Relaxed structures from a DFT study of Ti on Si's site at the C core of the Frank partial of vacancy type in SiC (P63mc)

They can include metastable forms and reference structures, such as a clean host or a free molecule. Learned potentials proposed many of the starting structures, and made any amorphous part.

The defect in the dipole's cell (C360Si359Ti, charge +1, net moment 1 μB), relaxed in r2SCAN:
720
Lattice="15.9459 -19.0004 0.0069 16.0182 19.0004 0.1043 0 0 12.3107" pbc="T T T"
C 15.936 -9.074 0.031
Si 19.473 -8.433 0.049
C 21.252 -8.995 0.051
C 14.194 -6.487 0.051
C 19.479 -6.546 0.072
Si 15.981 -5.93 0.069
Si 21.234 -5.864 0.074
C 16.026 -4.058 0.105
C 21.251 -3.998 0.094
C 10.697 -3.711 0.071
Si 17.791 -3.437 0.11
Si 12.535 -3.33 0.107
C 17.865 -1.564 0.149
C 9.022 2.975 0.083
Si 10.741 3.776 0.131
Si 21.249 3.987 0.145
Si 16.034 4.058 0.148
C 10.704 5.63 0.105
Si 7.122 5.761 0.056
C 21.277 5.848 0.105
C 16.012 5.931 0.119
Si 12.467 6.389 0.111
Si 17.773 6.57 0.113
C 7.129 7.663 0.06
C 12.473 8.264 0.092
C 17.769 8.462 0.089
Si 10.664 8.691 0.081
Si 15.994 9.079 0.089
C 12.647 -1.496 0.196
Si 16.126 -0.933 0.16
Si 21.355 -0.914 0.15
Si 10.931 -0.832 0.221
C 16.117 0.931 0.19
C 10.993 0.953 0.243
Si 14.383 1.554 0.198
Si 19.537 1.55 0.22
C 14.294 3.413 0.155
C 19.492 3.42 0.153
C 21.273 0.915 0.302
Ti 8.99 0.986 0.507
Si 6.347 0.222 1.294
C 25.259 0.46 1.346
C 7.983 -3.345 1.428
C 2.628 -2.906 1.448
Si 4.454 -2.327 1.428
C 4.504 -0.367 1.362
Si 0.792 0.324 1.429
C 16.79 -16.754 1.472
C 18.623 -14.203 1.521
C 13.235 -14.039 1.501
Si 15.033 -13.489 1.514
Si 20.41 -13.519 1.547
C 15.043 -11.571 1.543
C 9.732 -11.101 1.519
Si 13.287 -10.824 1.537
C 7.944 -8.393 1.503
Si 11.514 -8.152 1.54
C 6.158 -5.689 1.482
Si 7.963 -5.251 1.469
Si 24.226 -1.103 1.539
C 30.898 -0.306 1.54
Si 27.187 0.531 1.479
C 6.389 2.269 1.482
Si 2.669 2.878 1.472
C 20.405 -11.59 1.573
Si 18.609 -10.996 1.562
C 18.599 -9.097 1.581
C 13.266 -8.931 1.555
C 23.925 -8.743 1.599
Si 16.83 -8.457 1.577
Si 22.118 -8.303 1.595
C 16.843 -6.568 1.604
C 22.117 -6.436 1.61
C 11.517 -6.267 1.559
Si 18.609 -5.936 1.614
Si 13.337 -5.832 1.592
Si 23.865 -5.708 1.6
C 18.643 -4.063 1.642
C 13.389 -3.979 1.637
C 23.843 -3.889 1.598
Si 15.176 -3.417 1.648
Si 20.394 -3.404 1.641
Si 9.798 -3.036 1.614
Si 25.496 -2.974 1.592
C 29.111 -2.932 1.567
C 27.368 2.52 1.563
Si 29.189 3.026 1.576
Si 8.069 3.354 1.614
Si 23.878 3.798 1.576
C 8.033 5.246 1.615
C 23.934 5.644 1.588
Si 25.755 6 1.602
Si 9.79 6.116 1.636
Si 20.416 6.504 1.642
C 9.8 7.993 1.624
Si 7.984 8.382 1.602
C 15.125 8.425 1.632
C 20.418 8.387 1.621
Si 23.994 8.716 1.609
Si 13.333 8.948 1.628
Si 18.655 9.072 1.624
C 13.321 10.846 1.606
C 18.64 10.971 1.605
Si 11.512 11.304 1.6
Si 22.199 11.401 1.604
Si 16.857 11.631 1.603
C 11.497 13.218 1.588
C 16.84 13.554 1.583
Si 13.218 14.09 1.58
Si 18.635 14.165 1.579
Si 14.972 16.755 1.556
C 15.26 -1.551 1.694
C 20.486 -1.544 1.683
Si 13.533 -0.91 1.72
Si 18.727 -0.937 1.692
C 13.54 0.931 1.742
C 18.691 0.927 1.748
Si 16.955 1.563 1.726
C 11.677 3.334 1.689
C 16.895 3.439 1.691
C 22.093 3.358 1.688
Si 13.413 3.997 1.687
Si 18.642 4.054 1.687
C 13.375 5.847 1.656
C 18.641 5.93 1.656
Si 15.129 6.539 1.654
C 9.843 -1.179 1.827
Si 11.796 1.521 1.771
Si 22.166 1.513 1.88
C 8.65 -0.256 2.298
C 7.23 -0.663 2.703
Si 24.479 1.274 2.832
Si 7.136 -2.593 2.938
Si 3.561 0.304 2.934
C 14.044 -16.692 3.006
Si 15.875 -16.098 3.016
C 15.917 -14.174 3.048
Si 12.383 -13.299 3.045
Si 8.847 -7.861 3.043
C 8.831 -5.961 3.025
Si 5.295 -4.98 3.014
C 5.316 -3.045 2.981
C 1.723 -0.328 2.96
C 28.062 -0.269 3.041
C 3.599 2.233 3.002
Si 5.416 2.907 3.034
Si 17.714 -13.556 3.063
C 17.719 -11.638 3.093
C 12.385 -11.386 3.071
Si 15.943 -10.97 3.087
Si 21.265 -10.881 3.12
Si 10.638 -10.574 3.061
C 15.936 -9.074 3.109
C 21.252 -8.995 3.128
C 10.601 -8.681 3.072
Si 14.178 -8.367 3.101
Si 19.473 -8.434 3.126
Si 24.799 -8.036 3.139
C 14.194 -6.487 3.127
C 19.48 -6.546 3.149
C 24.8 -6.166 3.138
Si 15.981 -5.93 3.145
Si 10.658 -5.581 3.097
Si 26.521 -5.265 3.134
C 10.701 -3.709 3.147
Si 22.99 -3.315 3.136
C 26.493 -3.335 3.128
Si 28.158 -2.332 3.101
C 23.152 -1.419 3.11
Si 29.962 0.356 3.075
C 24.699 3.091 3.094
Si 26.545 3.323 3.112
C 5.392 4.866 3.078
C 26.603 5.245 3.136
Si 7.12 5.759 3.143
Si 23.075 6.325 3.139
C 7.128 7.661 3.14
C 23.077 8.2 3.147
C 10.664 10.568 3.141
C 21.301 10.838 3.146
C 15.975 10.981 3.146
Si 14.175 11.555 3.142
Si 19.532 11.573 3.143
C 14.147 13.495 3.123
C 19.516 13.49 3.123
Si 15.927 14.186 3.119
C 15.904 16.116 3.098
Si 17.725 16.745 3.089
Si 21.235 -5.864 3.152
C 16.026 -4.058 3.18
C 21.251 -3.999 3.172
Si 17.791 -3.437 3.186
Si 12.542 -3.337 3.181
C 17.864 -1.564 3.225
Si 16.125 -0.934 3.233
Si 21.355 -0.914 3.227
C 8.993 2.882 3.188
C 14.292 3.412 3.231
C 19.492 3.42 3.231
Si 10.746 3.764 3.22
Si 21.249 3.987 3.223
Si 16.033 4.057 3.225
C 10.693 5.615 3.186
C 21.277 5.848 3.183
C 16.011 5.93 3.197
Si 12.465 6.384 3.191
Si 17.772 6.569 3.191
C 12.471 8.259 3.17
C 17.769 8.461 3.168
Si 10.663 8.69 3.161
Si 21.321 8.948 3.157
Si 15.993 9.078 3.167
C 12.666 -1.507 3.258
Si 10.96 -0.865 3.321
C 11.016 0.921 3.348
C 16.112 0.931 3.262
Si 14.377 1.554 3.271
Si 19.537 1.55 3.296
C 21.274 0.915 3.379
Si 9.214 1.056 3.51
Si 6.308 0.212 4.339
C 4.479 -0.372 4.446
C 25.259 0.46 4.424
C 16.788 -16.755 4.549
C 7.992 -3.346 4.502
C 2.62 -2.91 4.529
Si 4.442 -2.329 4.509
Si 0.787 0.323 4.509
C 18.622 -14.203 4.598
C 13.235 -14.039 4.579
Si 15.033 -13.489 4.592
Si 20.408 -13.519 4.624
C 15.044 -11.571 4.621
C 20.404 -11.59 4.649
C 9.732 -11.102 4.597
Si 18.608 -10.997 4.639
Si 13.287 -10.824 4.614
C 13.266 -8.931 4.633
C 7.945 -8.394 4.582
Si 11.514 -8.152 4.617
C 11.518 -6.267 4.635
C 6.16 -5.689 4.559
Si 7.968 -5.25 4.55
C 29.11 -2.932 4.645
Si 24.225 -1.103 4.617
C 30.895 -0.307 4.617
Si 27.187 0.531 4.557
C 6.352 2.272 4.56
C 27.368 2.52 4.641
Si 2.666 2.878 4.55
Si 14.971 16.754 4.634
C 18.598 -9.097 4.658
C 23.925 -8.743 4.677
Si 16.83 -8.457 4.655
Si 22.118 -8.303 4.673
C 16.843 -6.568 4.681
C 22.117 -6.436 4.688
Si 18.609 -5.936 4.691
Si 13.339 -5.834 4.669
Si 23.865 -5.708 4.678
C 18.643 -4.064 4.718
C 13.393 -3.982 4.713
C 23.842 -3.889 4.675
Si 15.179 -3.418 4.725
Si 20.394 -3.404 4.719
Si 9.811 -3.026 4.693
Si 25.496 -2.974 4.67
Si 29.189 3.025 4.654
Si 8.035 3.319 4.708
Si 23.878 3.797 4.654
C 8.031 5.222 4.691
C 23.934 5.644 4.666
C 13.373 5.844 4.735
C 18.641 5.929 4.734
Si 25.755 6 4.679
Si 9.782 6.107 4.718
Si 15.129 6.538 4.732
Si 20.416 6.504 4.72
C 9.799 7.987 4.701
Si 7.984 8.381 4.681
C 15.125 8.424 4.71
C 20.417 8.386 4.7
Si 23.994 8.716 4.688
Si 13.332 8.946 4.706
Si 18.655 9.072 4.704
C 13.32 10.844 4.684
C 18.64 10.97 4.687
Si 11.512 11.303 4.678
Si 22.2 11.401 4.683
Si 16.856 11.63 4.682
C 11.496 13.217 4.666
C 16.838 13.552 4.663
Si 13.217 14.089 4.659
Si 18.632 14.163 4.658
C 15.267 -1.553 4.769
C 20.486 -1.544 4.759
Si 13.541 -0.915 4.795
Si 18.727 -0.937 4.768
C 13.555 0.927 4.82
C 18.69 0.927 4.823
Si 16.954 1.562 4.801
C 11.679 3.324 4.771
C 16.895 3.438 4.767
C 22.093 3.357 4.766
Si 13.414 3.994 4.766
Si 18.642 4.054 4.765
C 9.936 -1.187 4.893
Si 11.82 1.511 4.868
Si 22.166 1.512 4.957
C 8.76 -0.112 5.158
C 7.31 -0.581 5.684
Si 24.479 1.274 5.91
Si 7.177 -2.536 5.992
C 1.716 -0.328 6.04
Si 3.553 0.302 6.012
C 14.044 -16.693 6.084
Si 15.875 -16.098 6.094
C 15.917 -14.174 6.126
Si 17.714 -13.556 6.141
Si 12.384 -13.299 6.123
C 12.385 -11.385 6.149
Si 10.638 -10.574 6.139
C 10.601 -8.682 6.15
Si 8.848 -7.86 6.122
C 8.833 -5.96 6.104
Si 5.309 -4.961 6.09
C 5.343 -3.012 6.054
C 28.062 -0.27 6.119
C 3.588 2.234 6.082
Si 5.401 2.909 6.109
C 17.719 -11.638 6.171
Si 15.943 -10.97 6.165
Si 21.265 -10.883 6.197
C 15.936 -9.075 6.186
C 21.252 -8.996 6.206
Si 14.179 -8.368 6.179
Si 19.473 -8.434 6.204
Si 24.799 -8.036 6.217
C 14.195 -6.489 6.205
C 19.479 -6.546 6.227
C 24.8 -6.166 6.215
Si 15.981 -5.93 6.223
Si 21.234 -5.864 6.229
Si 10.661 -5.58 6.175
Si 26.521 -5.264 6.212
C 21.25 -3.998 6.249
C 10.707 -3.713 6.224
Si 22.989 -3.315 6.214
C 26.493 -3.335 6.206
Si 28.158 -2.332 6.179
C 23.152 -1.419 6.188
Si 29.962 0.356 6.154
C 24.699 3.091 6.172
Si 26.545 3.323 6.19
C 5.387 4.869 6.155
C 26.603 5.246 6.214
Si 7.119 5.753 6.217
Si 23.075 6.325 6.217
C 7.128 7.657 6.215
C 23.077 8.2 6.225
C 12.47 8.257 6.248
C 17.769 8.461 6.246
Si 10.662 8.688 6.238
Si 21.321 8.949 6.235
Si 15.993 9.078 6.245
C 10.664 10.567 6.218
C 21.303 10.84 6.224
C 15.974 10.981 6.225
Si 14.175 11.554 6.219
Si 19.537 11.579 6.221
C 14.147 13.495 6.201
C 19.526 13.501 6.2
Si 15.926 14.186 6.198
C 15.902 16.116 6.177
Si 17.722 16.746 6.169
C 16.027 -4.059 6.258
Si 17.792 -3.438 6.264
Si 12.548 -3.34 6.258
C 17.868 -1.565 6.302
C 12.688 -1.512 6.339
Si 16.129 -0.935 6.311
Si 21.354 -0.914 6.305
C 16.12 0.929 6.339
C 8.99 2.867 6.266
C 14.294 3.411 6.308
C 19.492 3.42 6.308
Si 10.739 3.755 6.3
Si 21.249 3.987 6.3
Si 16.034 4.057 6.302
C 10.691 5.61 6.264
C 21.277 5.848 6.261
C 16.012 5.93 6.275
Si 12.463 6.381 6.269
Si 17.772 6.569 6.269
Si 10.983 -0.871 6.395
C 11.039 0.918 6.435
Si 19.536 1.55 6.373
Si 14.387 1.552 6.35
C 21.273 0.915 6.456
Si 9.226 1.034 6.566
Si 6.339 0.245 7.399
C 4.494 -0.359 7.512
C 25.259 0.459 7.501
C 16.787 -16.754 7.629
C 6.165 -5.68 7.636
Si 7.97 -5.236 7.624
C 8 -3.325 7.572
C 2.629 -2.904 7.604
Si 4.455 -2.312 7.582
Si 0.789 0.323 7.589
Si 27.187 0.531 7.635
C 6.352 2.286 7.635
Si 2.665 2.878 7.63
C 18.621 -14.202 7.676
C 13.236 -14.039 7.657
Si 15.033 -13.489 7.67
Si 20.406 -13.517 7.702
C 15.044 -11.571 7.699
C 20.403 -11.589 7.727
C 9.732 -11.101 7.675
Si 18.608 -10.996 7.717
Si 13.287 -10.824 7.692
C 18.598 -9.097 7.736
C 13.267 -8.932 7.711
Si 16.829 -8.457 7.733
C 7.945 -8.392 7.66
Si 11.515 -8.153 7.695
C 11.52 -6.271 7.712
Si 13.34 -5.835 7.747
Si 25.496 -2.974 7.747
C 29.11 -2.932 7.723
Si 24.225 -1.103 7.694
C 30.896 -0.306 7.697
C 27.368 2.52 7.718
Si 29.189 3.026 7.732
Si 23.878 3.797 7.732
C 23.934 5.644 7.744
C 11.496 13.217 7.744
C 16.842 13.555 7.74
Si 13.217 14.09 7.736
Si 18.637 14.169 7.734
Si 14.971 16.754 7.713
C 23.925 -8.742 7.753
Si 22.118 -8.303 7.75
C 16.842 -6.567 7.759
C 22.116 -6.436 7.765
Si 18.608 -5.936 7.769
Si 23.865 -5.708 7.755
C 18.642 -4.063 7.797
C 13.397 -3.985 7.792
C 23.842 -3.889 7.753
Si 15.182 -3.419 7.803
Si 20.393 -3.404 7.797
Si 9.818 -3.017 7.766
C 15.277 -1.555 7.849
C 20.485 -1.544 7.838
Si 18.726 -0.938 7.847
Si 8.041 3.318 7.781
C 11.683 3.325 7.847
C 16.896 3.437 7.845
C 22.093 3.357 7.843
Si 13.416 3.995 7.843
Si 18.642 4.054 7.842
C 8.031 5.223 7.766
C 13.375 5.844 7.812
C 18.642 5.929 7.811
Si 25.755 6 7.757
Si 9.781 6.107 7.794
Si 15.129 6.539 7.81
Si 20.416 6.504 7.798
C 9.798 7.987 7.778
Si 7.983 8.383 7.755
C 15.125 8.424 7.788
C 20.418 8.387 7.778
Si 23.995 8.717 7.765
Si 13.332 8.946 7.783
Si 18.656 9.074 7.781
C 13.32 10.844 7.762
C 18.642 10.974 7.763
Si 11.512 11.303 7.755
Si 22.202 11.407 7.76
Si 16.858 11.632 7.759
Si 13.555 -0.916 7.873
C 13.57 0.926 7.899
C 18.692 0.926 7.902
Si 11.837 1.512 7.946
Si 16.956 1.561 7.88
C 9.949 -1.18 7.959
Si 22.166 1.512 8.035
C 8.77 -0.068 8.206
C 7.298 -0.555 8.763
Si 24.479 1.274 8.987
C 5.349 -3.005 9.129
Si 7.182 -2.517 9.062
C 1.729 -0.325 9.119
Si 3.574 0.307 9.087
C 14.044 -16.692 9.162
Si 15.876 -16.098 9.173
C 15.917 -14.174 9.204
Si 17.715 -13.556 9.219
Si 12.383 -13.299 9.2
C 17.719 -11.638 9.249
C 12.385 -11.385 9.227
Si 15.943 -10.97 9.243
Si 10.638 -10.573 9.217
C 10.601 -8.68 9.228
Si 8.847 -7.856 9.198
C 8.833 -5.954 9.179
Si 10.663 -5.583 9.249
Si 5.313 -4.954 9.166
C 28.062 -0.269 9.197
Si 29.962 0.356 9.232
C 3.595 2.237 9.161
Si 5.409 2.914 9.184
C 24.699 3.091 9.249
C 5.388 4.873 9.233
Si 17.73 16.749 9.245
Si 21.264 -10.88 9.274
C 15.936 -9.074 9.265
C 21.251 -8.994 9.284
Si 14.178 -8.367 9.258
Si 19.472 -8.433 9.282
Si 24.799 -8.036 9.294
C 14.193 -6.487 9.285
C 19.479 -6.546 9.305
C 24.8 -6.166 9.293
Si 15.98 -5.93 9.302
Si 21.234 -5.864 9.307
Si 26.521 -5.264 9.289
C 16.025 -4.058 9.339
C 21.25 -3.998 9.327
C 10.712 -3.72 9.294
Si 17.791 -3.438 9.344
Si 12.552 -3.341 9.335
Si 22.989 -3.315 9.291
C 26.493 -3.335 9.283
Si 28.158 -2.332 9.257
C 23.152 -1.419 9.266
C 8.999 2.876 9.34
Si 26.545 3.323 9.267
C 26.603 5.246 9.292
C 10.694 5.615 9.34
Si 7.117 5.764 9.287
C 21.277 5.848 9.338
Si 23.075 6.325 9.294
Si 12.464 6.383 9.346
Si 17.773 6.57 9.346
C 7.127 7.665 9.289
C 23.077 8.2 9.302
C 12.471 8.259 9.326
C 17.769 8.463 9.323
Si 10.663 8.69 9.314
Si 21.322 8.951 9.312
Si 15.994 9.079 9.322
C 10.664 10.569 9.295
C 21.304 10.843 9.301
C 15.975 10.983 9.302
Si 14.176 11.555 9.296
Si 19.538 11.582 9.298
C 14.149 13.497 9.278
C 19.53 13.505 9.277
Si 15.929 14.188 9.275
C 15.907 16.118 9.254
C 17.866 -1.565 9.384
C 12.697 -1.515 9.414
Si 16.127 -0.935 9.394
Si 21.355 -0.914 9.383
C 16.123 0.929 9.421
Si 14.39 1.552 9.431
C 14.296 3.412 9.386
C 19.492 3.42 9.386
Si 10.745 3.761 9.374
Si 21.249 3.987 9.378
Si 16.036 4.058 9.38
C 16.013 5.931 9.352
Si 10.999 -0.871 9.452
C 11.06 0.917 9.506
C 21.273 0.915 9.535
Si 19.537 1.55 9.452
Si 9.254 1.046 9.621
Si 6.377 0.257 10.481
C 4.521 -0.356 10.596
C 25.259 0.46 10.579
C 16.79 -16.754 10.707
C 13.235 -14.039 10.734
Si 15.033 -13.489 10.747
C 7.945 -8.392 10.736
C 6.165 -5.678 10.713
Si 7.969 -5.233 10.701
C 8.001 -3.318 10.65
C 2.635 -2.9 10.683
Si 4.464 -2.309 10.658
Si 0.794 0.324 10.664
Si 27.186 0.531 10.713
C 6.371 2.294 10.714
Si 2.669 2.878 10.707
C 18.623 -14.202 10.755
Si 20.41 -13.518 10.781
C 15.044 -11.571 10.776
C 20.405 -11.59 10.806
C 9.732 -11.101 10.752
Si 18.609 -10.996 10.795
Si 13.287 -10.824 10.77
C 18.598 -9.097 10.814
C 13.266 -8.931 10.789
C 23.924 -8.742 10.831
Si 16.829 -8.457 10.81
Si 22.117 -8.302 10.828
Si 11.514 -8.151 10.773
C 16.842 -6.567 10.837
C 22.116 -6.435 10.843
C 11.517 -6.267 10.792
Si 18.608 -5.936 10.847
Si 13.337 -5.832 10.828
Si 23.865 -5.708 10.833
C 23.842 -3.889 10.831
Si 9.826 -3.037 10.83
Si 25.496 -2.974 10.825
C 29.111 -2.931 10.8
Si 24.225 -1.103 10.772
C 30.898 -0.306 10.774
C 27.368 2.52 10.796
Si 29.189 3.026 10.81
Si 8.062 3.349 10.849
Si 23.878 3.798 10.809
C 8.028 5.249 10.832
C 23.934 5.644 10.821
Si 25.755 6.001 10.835
Si 7.983 8.383 10.832
Si 23.994 8.717 10.842
C 13.321 10.846 10.838
C 18.642 10.975 10.84
Si 11.512 11.304 10.832
Si 22.202 11.408 10.837
Si 16.859 11.633 10.837
C 11.497 13.218 10.821
C 16.844 13.557 10.817
Si 13.218 14.09 10.813
Si 18.64 14.171 10.812
Si 14.973 16.755 10.79
C 18.643 -4.063 10.876
C 13.39 -3.979 10.876
Si 15.177 -3.417 10.884
Si 20.394 -3.404 10.875
C 15.263 -1.552 10.934
C 20.486 -1.544 10.916
Si 18.727 -0.937 10.926
C 11.687 3.334 10.922
C 16.895 3.438 10.924
C 22.093 3.357 10.921
Si 13.418 3.998 10.92
Si 18.642 4.054 10.921
C 13.377 5.848 10.889
C 18.642 5.93 10.889
Si 9.784 6.116 10.87
Si 15.131 6.54 10.886
Si 20.416 6.505 10.875
C 9.799 7.994 10.854
C 15.126 8.425 10.864
C 20.418 8.387 10.854
Si 13.333 8.948 10.86
Si 18.656 9.075 10.858
C 9.964 -1.207 11.005
Si 13.537 -0.909 10.959
C 13.564 0.931 10.979
C 18.692 0.927 10.982
Si 11.826 1.522 11.023
Si 16.956 1.562 10.961
Si 22.166 1.512 11.113
C 8.826 -0.135 11.188
C 7.38 -0.527 11.877
Si 24.479 1.274 12.065
C 14.045 -16.692 12.239
Si 15.876 -16.098 12.249
Si 5.315 -4.957 12.245
C 5.357 -3 12.209
Si 7.198 -2.53 12.16
C 1.73 -0.326 12.194
Si 3.575 0.306 12.159
C 3.601 2.235 12.239
C 15.917 -14.174 12.282
Si 17.715 -13.556 12.297
Si 12.383 -13.299 12.278
C 17.719 -11.638 12.327
C 12.385 -11.385 12.304
Si 15.943 -10.97 12.321
Si 10.638 -10.573 12.294
C 10.6 -8.68 12.305
Si 14.178 -8.367 12.335
Si 8.846 -7.859 12.275
C 8.83 -5.958 12.256
Si 10.658 -5.581 12.331
Si 28.159 -2.332 12.334
C 23.152 -1.419 12.344
C 28.062 -0.269 12.274
Si 29.963 0.356 12.308
Si 5.418 2.906 12.258
C 24.699 3.092 12.327
Si 26.545 3.324 12.345
C 5.394 4.866 12.314
C 15.906 16.118 12.331
Si 17.729 16.748 12.321
Si 21.265 -10.881 12.353
Si 24.799 -8.035 12.372
C 24.8 -6.166 12.371
Si 26.521 -5.264 12.367
Si 22.989 -3.315 12.369
C 26.493 -3.335 12.361
C 26.603 5.246 12.369
Si 23.075 6.325 12.372
C 23.077 8.2 12.379
Si 21.321 8.949 12.389
C 10.664 10.57 12.373
C 21.303 10.841 12.377
C 15.975 10.983 12.379
Si 14.176 11.556 12.374
Si 19.539 11.581 12.375
C 14.148 13.497 12.355
C 19.53 13.506 12.355
Si 15.929 14.188 12.352
